Relaxed structures from a DFT study of the intrinsic stacking fault on (111) in a random fcc Ag0.917Zn0.083 alloy

They can include metastable forms and reference structures, such as a clean host or a free molecule. Learned potentials proposed many of the starting structures, and made any amorphous part.

The alloy (Ag66Zn6), relaxed in r2SCAN:
72
Lattice="8.6639 -5.0021 0 0 10.0042 0 -1.444 0.8337 14.1161" pbc="T T T"
Ag 1.452 -0.82 1.173
Ag 4.333 -0.806 1.203
Ag 7.217 -0.814 1.22
Ag -0.025 1.651 1.223
Ag 2.886 1.663 1.188
Ag 1.423 4.18 1.22
Ag 4.342 4.172 1.205
Zn 7.225 4.185 1.191
Ag 2.885 6.672 1.219
Ag 5.784 6.653 1.212
Ag 5.815 1.733 1.255
Ag -0.022 6.729 1.251
Ag 5.813 4.949 3.528
Ag -0.029 9.941 3.521
Ag 4.354 -2.493 3.56
Ag 7.222 -2.499 3.577
Ag 2.889 -0.004 3.565
Ag 5.805 0.056 3.602
Ag 1.428 2.498 3.568
Ag 4.322 2.499 3.574
Zn 7.224 2.505 3.561
Ag 2.885 5 3.573
Ag -0.03 5.053 3.612
Ag 1.448 7.499 3.575
Ag 5.792 -1.639 5.922
Ag 1.431 0.805 5.899
Ag 4.337 0.824 5.943
Zn 7.207 0.829 5.921
Ag 2.871 3.325 5.941
Ag 5.807 3.285 5.884
Ag 0.003 3.354 5.941
Ag 4.355 5.826 5.891
Ag 7.228 5.821 5.919
Ag -0.035 8.273 5.886
Ag 2.891 8.316 5.924
Ag 1.43 5.801 5.961
Ag 7.243 -0.825 8.244
Ag 4.317 4.162 8.244
Ag 4.322 -0.841 8.296
Ag 0.013 1.687 8.273
Ag 2.875 1.683 8.283
Ag 5.805 1.666 8.26
Zn 1.45 4.147 8.293
Ag 7.226 4.153 8.297
Ag -0.014 6.647 8.261
Ag 2.871 6.632 8.271
Ag 5.772 6.667 8.262
Ag 1.439 9.167 8.258
Ag 7.201 -2.496 10.616
Ag -0.001 0.001 10.645
Ag 5.791 0.029 10.616
Ag 1.441 2.499 10.628
Ag 4.389 2.503 10.615
Zn 7.23 2.505 10.623
Ag -0.001 5.009 10.592
Ag 2.882 4.981 10.6
Ag 5.791 4.984 10.617
Ag 1.408 7.501 10.609
Ag 4.313 7.496 10.629
Ag 2.869 0.016 10.653
Ag 7.23 -4.157 12.997
Ag 2.869 -1.643 12.979
Ag 5.769 -1.641 12.969
Zn 1.437 0.838 12.97
Ag 4.304 0.85 12.988
Ag 7.226 0.868 12.953
Ag 0.002 3.323 12.971
Ag 2.88 3.302 12.965
Ag 5.796 3.351 12.983
Ag 1.453 5.829 12.969
Ag 4.349 5.826 12.988
Ag 0.006 8.351 12.951

The alloy (Ag66Zn6), relaxed in r2SCAN:
72
Lattice="8.6639 -5.0021 0 0 10.0042 0 0 -1.6674 14.1171" pbc="T T T"
Ag 7.235 -4.179 1.213
Ag 5.777 -1.674 1.213
Ag 2.849 -1.643 1.186
Ag 1.45 0.826 1.198
Ag 4.323 0.829 1.183
Ag 7.245 0.848 1.22
Ag 2.895 3.338 1.212
Ag 5.806 3.336 1.202
Zn 8.653 3.343 1.207
Ag 0.008 3.355 1.225
Ag 4.328 5.844 1.2
Ag 1.415 5.862 1.215
Ag 0.007 -0.013 3.537
Ag 7.25 2.489 3.543
Ag 1.419 7.489 3.541
Ag 4.329 -2.493 3.562
Ag 7.249 -2.45 3.597
Ag 2.887 0.014 3.573
Ag 5.79 0.013 3.556
Zn 8.663 0 3.553
Ag 1.414 2.544 3.603
Ag 4.332 2.507 3.565
Ag 2.865 5.007 3.559
Ag 5.779 5.018 3.566
Ag 7.237 -4.143 5.913
Ag 2.879 -1.685 5.908
Ag 5.784 -1.671 5.932
Zn 8.652 -1.666 5.915
Ag 4.323 0.833 5.941
Ag 7.25 0.789 5.88
Ag 1.447 0.856 5.934
Ag 5.792 3.331 5.904
Ag 1.407 5.778 5.883
Ag 4.328 5.819 5.923
Ag 0.007 8.335 5.931
Ag 2.87 3.307 5.951
Ag 0.024 1.675 8.236
Ag 5.765 -3.34 8.282
Ag 1.46 -0.81 8.278
Ag 4.325 -0.815 8.279
Ag 7.249 -0.836 8.256
Zn 2.898 1.65 8.285
Ag 5.764 1.664 8.252
Ag 1.429 4.146 8.258
Ag 4.309 4.135 8.27
Ag 7.214 4.168 8.271
Ag 0.006 6.655 8.294
Ag 2.879 6.667 8.26
Ag 8.646 -5.003 10.625
Ag 4.314 -2.486 10.641
Ag 7.233 -2.483 10.608
Ag 2.892 -0.002 10.624
Ag 5.836 -0.002 10.617
Ag 1.446 2.502 10.586
Ag 4.32 2.481 10.595
Ag 7.235 2.479 10.627
Zn 0.011 4.999 10.62
Ag 2.84 5 10.617
Ag 5.752 5.001 10.623
Ag 1.443 7.499 10.649
Ag 0.007 3.341 12.932
Ag 7.216 -4.166 12.974
Zn 2.894 -1.656 12.96
Ag 5.758 -1.67 12.977
Ag 1.459 0.812 12.968
Ag 4.332 0.811 12.959
Ag 7.251 0.832 12.98
Ag 2.887 3.33 12.968
Ag 5.77 3.335 12.959
Ag 1.43 5.856 12.979
Ag 4.303 5.865 12.969
Ag 0.026 8.328 13.009

The alloy (Ag66Zn6), relaxed in r2SCAN:
72
Lattice="8.6639 -5.0021 0 0 10.0042 0 1.444 0.8337 14.119" pbc="T T T"
Ag 5.785 -1.667 1.209
Ag 8.671 -1.66 1.19
Ag 1.448 0.816 1.178
Ag 4.318 0.838 1.185
Ag 7.247 0.883 1.228
Ag 5.78 3.343 1.181
Zn 8.647 3.342 1.201
Ag 2.872 3.359 1.216
Ag 7.231 5.811 1.204
Ag 1.404 5.901 1.239
Ag 4.317 5.857 1.208
Ag 2.865 8.364 1.167
Ag 4.314 -0.844 3.549
Ag 7.224 -0.817 3.546
Ag 7.25 4.112 3.524
Ag 1.412 9.134 3.507
Ag 8.666 -3.328 3.553
Ag 2.877 1.671 3.555
Ag 5.79 1.662 3.561
Zn 8.662 1.662 3.563
Ag 1.418 4.226 3.595
Ag 4.339 4.165 3.552
Ag 2.843 6.663 3.6
Ag 5.771 6.655 3.561
Ag 5.785 -1.68 5.912
Ag 8.682 -1.664 5.923
Ag 1.454 0.813 5.915
Ag 4.346 0.823 5.908
Ag 7.281 0.833 5.888
Ag 5.767 3.339 5.934
Ag 8.694 3.282 5.878
Ag 2.892 3.351 5.927
Zn 1.446 5.83 5.918
Ag 4.302 5.812 5.941
Ag 7.23 5.816 5.895
Ag 2.883 8.31 5.93
Ag 1.473 4.172 8.238
Ag 8.66 -3.341 8.268
Ag 4.339 -0.83 8.273
Ag 7.217 -0.83 8.276
Ag 2.908 1.687 8.271
Ag 5.784 1.686 8.268
Ag 8.699 1.664 8.257
Zn 4.341 4.154 8.275
Ag 7.208 4.165 8.257
Ag 2.879 6.643 8.267
Ag 5.755 6.639 8.263
Ag 1.45 9.158 8.301
Ag 7.198 -2.499 10.613
Ag 5.765 0.021 10.643
Ag 8.681 0.021 10.613
Ag 1.428 2.5 10.615
Ag 4.336 2.503 10.611
Ag 7.279 2.501 10.62
Ag 2.889 5.004 10.592
Ag 5.76 4.986 10.593
Ag 8.679 4.982 10.627
Zn 1.455 7.501 10.618
Ag 4.288 7.503 10.619
Ag 2.888 -0.001 10.651
Ag 1.449 5.851 12.943
Ag 8.658 -1.665 12.966
Ag 5.75 -1.634 12.967
Ag 1.464 0.828 12.999
Ag 7.203 0.84 12.989
Zn 4.337 0.853 12.952
Ag 2.902 3.314 12.959
Ag 5.763 3.317 12.961
Ag 8.691 3.339 12.978
Ag 4.323 5.84 12.981
Ag 7.205 5.844 12.955
Ag 2.87 8.359 12.977

The alloy (Ag66Zn6), relaxed in r2SCAN:
72
Lattice="8.6639 -5.0021 0 0 10.0042 0 -1.444 0.8337 14.1176" pbc="T T T"
Ag 5.796 -1.653 1.223
Ag 2.873 -1.635 1.16
Ag 1.447 0.814 1.179
Ag 4.313 0.84 1.179
Ag 7.25 0.883 1.233
Ag 0.006 3.349 1.197
Ag 5.781 3.346 1.181
Ag 2.873 3.36 1.226
Ag 7.237 5.812 1.198
Ag 1.407 5.901 1.232
Ag 4.333 5.858 1.198
Zn -0.008 8.345 1.196
Ag 4.325 -0.831 3.547
Ag 0.006 1.67 3.548
Ag 5.767 1.667 3.542
Ag 7.246 4.117 3.517
Ag 2.887 6.675 3.547
Ag 1.409 9.122 3.505
Ag 5.794 -3.335 3.552
Ag 7.252 -0.777 3.587
Ag 2.862 1.669 3.559
Ag 1.41 4.227 3.593
Ag 4.327 4.178 3.563
Zn -0.003 6.672 3.554
Ag 7.227 -2.488 5.895
Ag 2.871 -0.01 5.895
Ag 5.786 -0.011 5.919
Ag 7.25 2.447 5.871
Ag 1.418 2.549 5.943
Ag 4.336 2.485 5.903
Zn -0.005 4.997 5.916
Ag 5.787 4.981 5.904
Ag 1.41 7.461 5.86
Ag 4.321 7.489 5.908
Ag -0.004 10 5.902
Ag 2.84 4.988 5.952
Ag 7.281 -0.845 8.223
Ag 0.017 6.621 8.24
Ag 4.341 -0.832 8.269
Ag 0.012 1.662 8.277
Ag 2.882 1.686 8.266
Ag 5.799 1.672 8.285
Ag 7.231 4.133 8.283
Zn 1.444 4.152 8.281
Ag 4.308 4.165 8.261
Ag 2.871 6.653 8.268
Ag 5.78 6.657 8.26
Ag 1.453 9.159 8.254
Ag 7.205 -2.505 10.617
Ag 2.879 0.016 10.638
Ag 5.796 0.013 10.612
Ag 1.446 2.497 10.614
Ag 4.385 2.499 10.628
Zn 7.238 2.499 10.606
Ag 0.001 5.002 10.591
Ag 2.87 4.986 10.593
Ag 5.797 4.976 10.621
Ag 1.402 7.502 10.62
Ag 4.316 7.505 10.615
Ag 0.003 9.992 10.643
Zn 1.45 0.849 12.949
Ag 7.227 0.85 12.935
Ag 4.324 5.84 12.946
Ag 7.245 -4.176 12.992
Ag 5.773 -1.665 12.972
Ag 2.87 -1.634 12.966
Ag 4.317 0.838 12.987
Ag 0.015 3.314 12.964
Ag 2.877 3.318 12.958
Ag 5.807 3.337 12.978
Ag 1.439 5.839 12.982
Ag -0.013 8.359 12.974

The alloy (Ag66Zn6), relaxed in r2SCAN:
72
Lattice="8.6639 -5.0021 0 0 10.0042 0 0 -1.6674 14.1192" pbc="T T T"
Ag 7.242 -4.195 1.198
Ag 5.798 -1.655 1.216
Ag 2.874 -1.638 1.151
Ag 1.449 0.81 1.183
Ag 4.315 0.84 1.18
Ag 7.247 0.887 1.227
Ag 0.009 3.349 1.2
Ag 5.781 3.346 1.179
Zn 8.653 3.338 1.182
Ag 2.875 3.362 1.224
Ag 1.407 5.901 1.231
Ag 4.337 5.856 1.2
Ag 1.412 -0.893 3.502
Ag 4.328 -0.837 3.542
Ag 5.763 1.668 3.548
Ag 7.253 4.112 3.512
Ag 2.89 6.669 3.548
Ag 5.805 -3.334 3.552
Ag 7.252 -0.775 3.582
Ag 0.011 1.672 3.551
Ag 2.869 1.669 3.558
Zn 8.657 1.665 3.55
Ag 1.412 4.228 3.598
Ag 4.334 4.173 3.562
Ag 4.333 -2.524 5.899
Ag 7.244 -2.464 5.907
Ag 0.009 -0.004 5.888
Ag 2.87 -0.031 5.882
Ag 5.778 -0.011 5.915
Zn 8.65 -0.005 5.916
Ag 7.244 2.447 5.865
Ag 1.443 2.535 5.932
Ag 4.316 2.496 5.927
Ag 2.875 4.974 5.949
Ag 5.802 4.99 5.887
Ag 1.406 7.435 5.862
Ag 7.222 -4.157 8.247
Ag 2.869 -1.686 8.242
Ag 5.768 3.324 8.246
Ag 0 8.347 8.243
Ag 5.754 -1.685 8.264
Ag 4.317 0.839 8.262
Ag 7.24 0.818 8.25
Ag 1.467 0.864 8.254
Zn 2.912 3.316 8.266
Ag 0.025 3.364 8.271
Ag 1.426 5.804 8.259
Ag 4.315 5.796 8.262
Ag 8.663 -4.998 10.609
Ag 4.315 -2.501 10.634
Ag 7.231 -2.47 10.615
Ag 2.888 -0.031 10.636
Ag 5.815 0.006 10.611
Zn 8.658 0.01 10.621
Ag 1.446 2.521 10.595
Ag 4.319 2.504 10.59
Ag 7.24 2.479 10.611
Ag 2.848 4.977 10.587
Ag 5.777 5.01 10.613
Ag 1.438 7.475 10.629
Zn 2.897 -1.657 12.95
Ag 5.772 3.342 12.949
Ag 0.003 3.351 12.942
Ag 7.22 -4.165 12.975
Ag 5.755 -1.661 12.982
Ag 1.46 0.816 12.971
Ag 4.323 0.821 12.961
Ag 7.247 0.837 12.968
Ag 2.884 3.34 12.983
Ag 1.435 5.852 12.962
Ag 4.313 5.861 12.961
Ag 0.031 8.33 12.986

The alloy (Ag66Zn6), relaxed in r2SCAN:
72
Lattice="8.6639 -5.0021 0 0 10.0042 0 1.444 0.8337 14.1159" pbc="T T T"
Ag 5.806 -1.653 1.212
Ag 8.673 -1.656 1.205
Ag 1.448 0.807 1.175
Ag 4.321 0.838 1.168
Ag 7.248 0.884 1.231
Ag 5.781 3.345 1.185
Zn 8.648 3.338 1.187
Ag 2.872 3.367 1.219
Ag 7.242 5.805 1.197
Ag 1.405 5.896 1.233
Ag 4.333 5.858 1.199
Ag 2.882 8.368 1.164
Ag 8.674 -3.337 3.549
Ag 4.336 -0.837 3.539
Ag 2.872 1.669 3.541
Ag 5.766 1.668 3.549
Zn 8.662 1.666 3.549
Ag 7.255 4.11 3.515
Ag 2.89 6.669 3.55
Ag 5.804 6.668 3.548
Ag 1.414 9.114 3.505
Ag 7.255 -0.778 3.589
Ag 1.413 4.226 3.597
Ag 4.331 4.173 3.557
Ag 7.24 -2.477 5.903
Ag 2.876 -0.024 5.875
Ag 5.784 -0.01 5.92
Zn 8.658 -0.006 5.915
Ag 7.248 2.449 5.87
Ag 1.449 2.523 5.917
Ag 4.315 2.496 5.919
Ag 2.874 4.972 5.944
Ag 5.799 4.987 5.883
Ag 8.672 4.989 5.901
Ag 1.408 7.438 5.868
Ag 4.338 7.482 5.897
Ag 8.692 -1.661 8.226
Ag 1.462 0.858 8.25
Ag 5.752 3.325 8.237
Ag 4.315 5.807 8.25
Ag 7.219 5.831 8.249
Ag 2.887 8.333 8.231
Ag 5.77 -1.673 8.27
Ag 7.242 0.831 8.252
Ag 4.319 0.851 8.259
Zn 2.892 3.321 8.268
Ag 8.662 3.316 8.269
Ag 1.431 5.817 8.252
Ag 8.662 -3.341 10.607
Ag 4.325 -0.811 10.635
Ag 7.254 -0.814 10.598
Ag 2.898 1.674 10.615
Ag 5.8 1.657 10.625
Zn 8.661 1.663 10.607
Ag 7.22 4.136 10.604
Ag 1.447 4.18 10.581
Ag 4.314 4.169 10.579
Ag 2.852 6.688 10.605
Ag 5.764 6.672 10.607
Ag 1.422 9.149 10.594
Zn 4.343 0.851 12.946
Ag 1.425 5.839 12.935
Ag 8.673 -1.679 12.969
Ag 5.774 -1.627 12.959
Ag 1.473 0.813 12.971
Ag 7.219 0.848 12.953
Ag 2.897 3.314 12.965
Ag 5.745 3.328 12.963
Ag 8.67 3.33 12.96
Ag 7.208 5.84 12.951
Ag 4.313 5.852 12.97
Ag 2.889 8.373 12.991

The alloy (Ag66Zn6), relaxed in r2SCAN:
72
Lattice="8.6639 -5.0021 0 0 10.0042 0 -1.444 0.8337 14.1159" pbc="T T T"
Ag 1.442 -0.828 1.212
Ag 4.342 -0.841 1.204
Ag 7.244 -0.824 1.194
Ag 5.769 1.644 1.184
Ag 0 1.699 1.215
Ag 2.866 1.689 1.225
Zn 1.441 4.173 1.212
Ag 4.296 4.15 1.214
Ag 7.208 4.166 1.212
Ag 0.034 6.65 1.221
Ag 2.891 6.658 1.238
Ag 5.758 6.669 1.24
Ag 7.214 2.507 3.549
Zn 4.336 -2.487 3.551
Ag 7.196 -2.492 3.582
Ag 0 0.004 3.57
Ag 2.906 -0.024 3.569
Ag 5.763 -0.017 3.56
Ag 1.442 2.52 3.55
Ag 4.331 2.505 3.588
Ag 0.022 5.004 3.566
Ag 2.875 5.021 3.567
Ag 5.759 5.031 3.569
Ag 1.472 7.497 3.593
Ag 7.243 -4.154 5.936
Ag 5.759 -1.662 5.9
Ag 1.452 0.847 5.918
Ag 7.228 0.844 5.899
Ag 4.32 0.858 5.943
Ag 0.028 3.387 5.949
Ag 5.782 3.356 5.922
Zn 1.438 5.841 5.904
Ag 4.318 5.866 5.875
Ag 0.02 8.313 5.916
Ag 2.893 8.315 5.902
Ag 2.852 3.4 5.951
Ag 0.035 6.614 8.23
Ag 2.857 6.612 8.222
Ag 1.454 -0.832 8.27
Ag 4.316 -0.835 8.278
Ag 7.21 -0.834 8.27
Ag 0.035 1.725 8.303
Ag 2.858 1.724 8.314
Ag 5.78 1.67 8.28
Zn 1.443 4.17 8.27
Ag 4.334 4.169 8.269
Ag 7.248 4.17 8.271
Ag 5.775 6.665 8.262
Ag 7.225 -2.511 10.634
Ag 0.022 0.031 10.622
Ag 2.892 0.027 10.644
Zn 1.428 2.497 10.632
Ag 7.25 2.487 10.607
Ag 2.849 4.942 10.585
Ag 0.028 4.951 10.587
Ag 5.777 4.98 10.62
Ag 1.453 7.491 10.614
Ag 4.316 7.471 10.6
Ag 5.765 -0.005 10.65
Ag 4.326 2.47 10.655
Ag 2.889 3.299 12.944
Ag 5.745 -1.66 12.972
Ag 2.897 -1.646 12.97
Zn 4.343 0.816 12.989
Ag 7.219 0.819 12.981
Ag 1.473 0.855 12.964
Ag 0.006 3.34 12.975
Ag 5.774 3.294 12.976
Ag 1.425 5.833 13
Ag 4.313 5.819 12.965
Ag 7.208 5.831 12.983
Ag 0.009 8.348 12.966

The alloy (Ag66Zn6), relaxed in r2SCAN:
72
Lattice="8.6639 -5.0021 0 0 10.0042 0 0 -1.6674 14.1192" pbc="T T T"
Ag 7.207 -4.171 1.229
Ag 2.887 -1.671 1.209
Ag 5.776 -1.637 1.182
Ag 7.203 0.833 1.184
Ag 1.464 0.856 1.208
Ag 4.326 0.861 1.189
Ag 0.039 3.329 1.207
Zn 2.882 3.325 1.197
Ag 5.736 3.36 1.231
Ag 1.455 5.805 1.203
Ag 4.334 5.816 1.223
Ag 0.001 8.328 1.205
Ag 2.913 4.973 3.548
Ag 8.656 -4.991 3.572
Ag 4.355 -2.531 3.564
Ag 7.205 -2.506 3.557
Ag 2.888 -0.011 3.575
Ag 5.757 0.018 3.576
Ag 8.642 0.017 3.554
Ag 1.464 2.516 3.568
Ag 4.313 2.533 3.559
Ag 7.203 2.541 3.557
Zn 5.8 5.021 3.553
Ag 1.447 7.492 3.571
Ag 7.204 -4.164 5.892
Ag 2.897 -1.663 5.93
Ag 5.758 -1.637 5.936
Ag 7.221 0.856 5.92
Ag 0.002 3.345 5.904
Zn 2.874 3.339 5.902
Ag 5.763 3.363 5.869
Ag 1.468 5.799 5.912
Ag 4.331 5.802 5.886
Ag 0.026 8.349 5.931
Ag 1.468 0.887 5.953
Ag 4.294 0.902 5.956
Ag 1.476 4.109 8.236
Ag 4.3 4.108 8.221
Ag 5.757 -3.336 8.26
Ag 8.651 -3.335 8.27
Ag 1.477 -0.777 8.306
Ag 4.3 -0.775 8.316
Ag 7.216 -0.83 8.276
Zn 2.881 1.67 8.268
Ag 5.778 1.668 8.27
Ag 7.222 4.164 8.257
Ag 0.029 6.669 8.266
Ag 2.899 6.664 8.267
Ag 4.337 -2.477 10.635
Ag 7.203 -2.507 10.638
Ag 0.005 -0.011 10.639
Zn 2.877 -0.003 10.636
Ag 1.471 2.448 10.591
Ag 4.295 2.436 10.587
Ag 7.225 2.481 10.618
Ag 0.022 4.99 10.603
Ag 2.897 4.988 10.619
Ag 5.763 4.975 10.594
Ag 1.466 7.53 10.62
Ag 5.762 -0.03 10.667
Ag 7.211 -4.156 12.976
Ag 2.919 -1.66 12.952
Zn 5.785 -1.678 12.988
Ag 8.643 -1.674 12.956
Ag 1.472 0.83 12.969
Ag 4.323 0.817 12.976
Ag 7.201 0.808 12.976
Ag 2.891 3.318 12.995
Ag 5.772 3.33 12.954
Ag 8.66 3.327 12.988
Ag 1.444 5.832 12.963
Ag 4.348 5.853 12.966

The alloy (Ag66Zn6), relaxed in r2SCAN:
72
Lattice="8.6639 -5.0021 0 0 10.0042 0 1.444 0.8337 14.1176" pbc="T T T"
Ag 5.778 -1.663 1.204
Ag 8.717 -1.666 1.191
Ag 4.335 0.846 1.175
Ag 7.211 0.818 1.18
Ag 1.465 0.86 1.198
Zn 2.907 3.337 1.212
Ag 5.734 3.336 1.199
Ag 8.648 3.333 1.204
Ag 1.464 5.823 1.207
Ag 4.333 5.836 1.227
Ag 7.202 5.852 1.226
Ag 2.873 8.341 1.201
Ag 4.344 -0.828 3.541
Ag 2.899 1.703 3.535
Ag 8.673 1.665 3.549
Ag 1.467 4.163 3.533
Zn 5.776 6.686 3.537
Ag 8.64 -3.331 3.558
Ag 7.214 -0.852 3.553
Ag 5.785 1.679 3.564
Ag 4.349 4.217 3.579
Ag 7.203 4.185 3.551
Ag 2.949 6.68 3.595
Ag 1.448 9.183 3.559
Ag 5.75 -1.715 5.875
Ag 8.668 -1.651 5.916
Ag 4.328 0.838 5.916
Ag 7.203 0.843 5.923
Ag 1.455 0.855 5.915
Ag 8.653 3.349 5.911
Ag 2.918 3.389 5.947
Ag 1.454 5.847 5.899
Zn 4.327 5.841 5.903
Ag 7.172 5.85 5.867
Ag 2.895 8.324 5.924
Ag 5.742 3.377 5.958
Ag 2.92 6.613 8.231
Ag 5.741 6.611 8.225
Ag 8.659 -3.344 8.255
Ag 4.338 -0.836 8.27
Ag 7.194 -0.836 8.26
Ag 2.914 1.719 8.301
Ag 5.741 1.716 8.314
Ag 8.657 1.665 8.272
Ag 1.435 4.169 8.276
Zn 4.329 4.166 8.264
Ag 7.219 4.163 8.272
Ag 1.462 9.171 8.267
Ag 7.205 -2.527 10.593
Ag 2.905 0.024 10.62
Ag 5.779 0.02 10.64
Ag 8.645 -0.007 10.639
Ag 1.449 2.489 10.638
Zn 4.324 2.493 10.623
Ag 5.739 4.937 10.587
Ag 2.918 4.952 10.586
Ag 8.665 4.98 10.62
Ag 1.464 7.489 10.596
Ag 4.338 7.489 10.622
Ag 7.205 2.468 10.659
Ag 4.357 0.842 12.944
Ag 1.429 5.832 12.949
Ag 8.653 -1.65 12.978
Ag 5.791 -1.647 12.972
Ag 1.437 0.829 12.991
Zn 7.226 0.818 12.987
Ag 2.919 3.332 12.958
Ag 5.763 3.312 12.962
Ag 8.646 3.302 12.97
Ag 4.339 5.82 13.001
Ag 7.215 5.832 12.954
Ag 2.885 8.334 12.964

The alloy (Ag66Zn6), relaxed in r2SCAN:
72
Lattice="8.6639 -5.0021 0 0 10.0042 0 -1.444 0.8337 14.119" pbc="T T T"
Ag 7.204 -4.153 1.225
Ag 5.78 -1.669 1.208
Ag 4.332 0.835 1.167
Ag 7.209 0.813 1.175
Ag 1.459 0.854 1.191
Ag 0.059 3.335 1.198
Zn 2.899 3.337 1.201
Ag 5.732 3.335 1.199
Ag 1.461 5.815 1.205
Ag 4.333 5.834 1.226
Ag -0.022 8.335 1.205
Ag 2.872 8.338 1.203
Zn 5.785 -3.32 3.543
Ag 4.352 -0.853 3.548
Ag 7.228 -0.852 3.55
Ag 2.894 1.68 3.517
Ag 5.783 1.664 3.546
Ag -0.003 6.666 3.542
Ag 1.44 -0.827 3.551
Ag -0.012 1.671 3.562
Ag 1.479 4.172 3.561
Ag 4.323 4.195 3.552
Ag 7.199 4.199 3.556
Ag 2.917 6.665 3.58
Ag 7.211 -2.506 5.884
Ag 0.01 0.02 5.923
Ag 2.898 0.021 5.903
Ag 5.79 0.01 5.91
Ag 4.327 2.528 5.889
Ag 7.229 2.514 5.906
Ag 1.474 2.554 5.94
Ag 0.061 5.003 5.93
Zn 2.89 5.008 5.9
Ag 5.746 5.026 5.877
Ag 1.462 7.499 5.895
Ag 4.336 7.487 5.892
Ag 4.287 4.174 8.218
Ag 2.862 6.612 8.223
Ag 5.783 -3.332 8.267
Ag 4.321 -0.838 8.264
Ag 7.234 -0.828 8.257
Ag 0.03 1.723 8.294
Ag 2.856 1.704 8.311
Ag 5.757 1.677 8.269
Zn 1.442 4.174 8.255
Ag 7.215 4.183 8.258
Ag 0.004 6.653 8.272
Ag 1.446 9.164 8.265
Ag 7.224 -2.51 10.638
Ag 0.011 0.024 10.614
Ag 2.892 0.018 10.641
Ag 5.762 -0.005 10.633
Zn 1.427 2.494 10.617
Ag 7.229 2.5 10.609
Ag 2.848 4.937 10.579
Ag 0.027 4.953 10.591
Ag 5.761 4.981 10.611
Ag 1.451 7.495 10.629
Ag 4.316 7.479 10.602
Ag 4.309 2.474 10.652
Ag 1.464 0.839 12.938
Ag 7.203 0.828 12.949
Ag 2.902 -1.646 12.978
Ag 5.763 -1.649 12.977
Zn 4.337 0.814 12.986
Ag 0.027 3.331 12.96
Ag 2.87 3.312 12.961
Ag 5.75 3.301 12.97
Ag 1.449 5.821 12.994
Ag 4.323 5.831 12.956
Ag 7.205 5.827 12.983
Ag -0.006 8.335 12.971

The alloy (Ag66Zn6), relaxed in r2SCAN:
72
Lattice="8.6639 -5.0021 0 0 10.0042 0 0 -1.6674 14.1171" pbc="T T T"
Ag 7.208 -4.148 1.224
Ag 2.87 -1.666 1.194
Ag 5.78 -1.666 1.195
Ag 4.331 0.838 1.169
Ag 7.202 0.818 1.177
Ag 1.459 0.856 1.191
Ag 0.06 3.337 1.202
Zn 2.899 3.338 1.198
Ag 5.728 3.336 1.202
Ag 8.64 3.336 1.196
Ag 1.457 5.817 1.211
Ag 4.334 5.835 1.233
Zn 5.786 -3.317 3.534
Ag 4.348 -0.857 3.54
Ag 7.213 -0.853 3.54
Ag 1.438 -0.833 3.547
Ag 2.894 1.682 3.524
Ag 8.653 1.672 3.536
Ag 7.197 4.202 3.549
Ag 8.652 -3.332 3.566
Ag 5.767 1.67 3.559
Ag 1.473 4.17 3.563
Ag 4.317 4.191 3.561
Ag 2.911 6.662 3.582
Ag 4.335 -2.523 5.884
Ag 7.211 -2.501 5.877
Ag 0.016 0.004 5.914
Ag 2.895 0.002 5.887
Ag 5.767 0.018 5.911
Ag 1.474 2.546 5.939
Ag 7.216 2.517 5.896
Ag 4.295 2.559 5.935
Ag 0.008 5.006 5.887
Zn 2.876 5.001 5.904
Ag 5.758 5.03 5.868
Ag 1.461 7.478 5.906
Ag 5.775 -1.682 8.246
Ag 1.473 5.785 8.221
Ag 4.302 5.792 8.216
Ag 7.22 -4.175 8.254
Ag 2.895 -1.654 8.281
Ag 1.474 0.846 8.275
Ag 4.307 0.848 8.278
Ag 7.217 0.826 8.257
Ag 0.014 3.322 8.263
Zn 2.887 3.335 8.265
Ag 5.753 3.33 8.26
Ag 0.003 8.321 8.253
Ag 4.338 -2.493 10.62
Ag 7.211 -2.496 10.635
Ag 0.031 -0.001 10.617
Zn 2.877 -0.008 10.611
Ag 5.737 -0.025 10.633
Ag 1.469 2.487 10.598
Ag 4.303 2.475 10.604
Ag 7.216 2.493 10.619
Ag 0.001 5.009 10.605
Ag 2.896 4.982 10.593
Ag 5.783 4.998 10.607
Ag 1.459 7.514 10.605
Ag 2.914 -1.658 12.926
Ag 7.22 -4.146 12.976
Zn 5.782 -1.679 12.976
Ag 8.646 -1.665 12.959
Ag 1.475 0.835 12.956
Ag 4.318 0.814 12.957
Ag 7.191 0.804 12.966
Ag 2.895 3.328 13.003
Ag 5.775 3.339 12.968
Ag 8.658 3.334 12.977
Ag 1.44 5.833 12.962
Ag 4.347 5.857 12.968
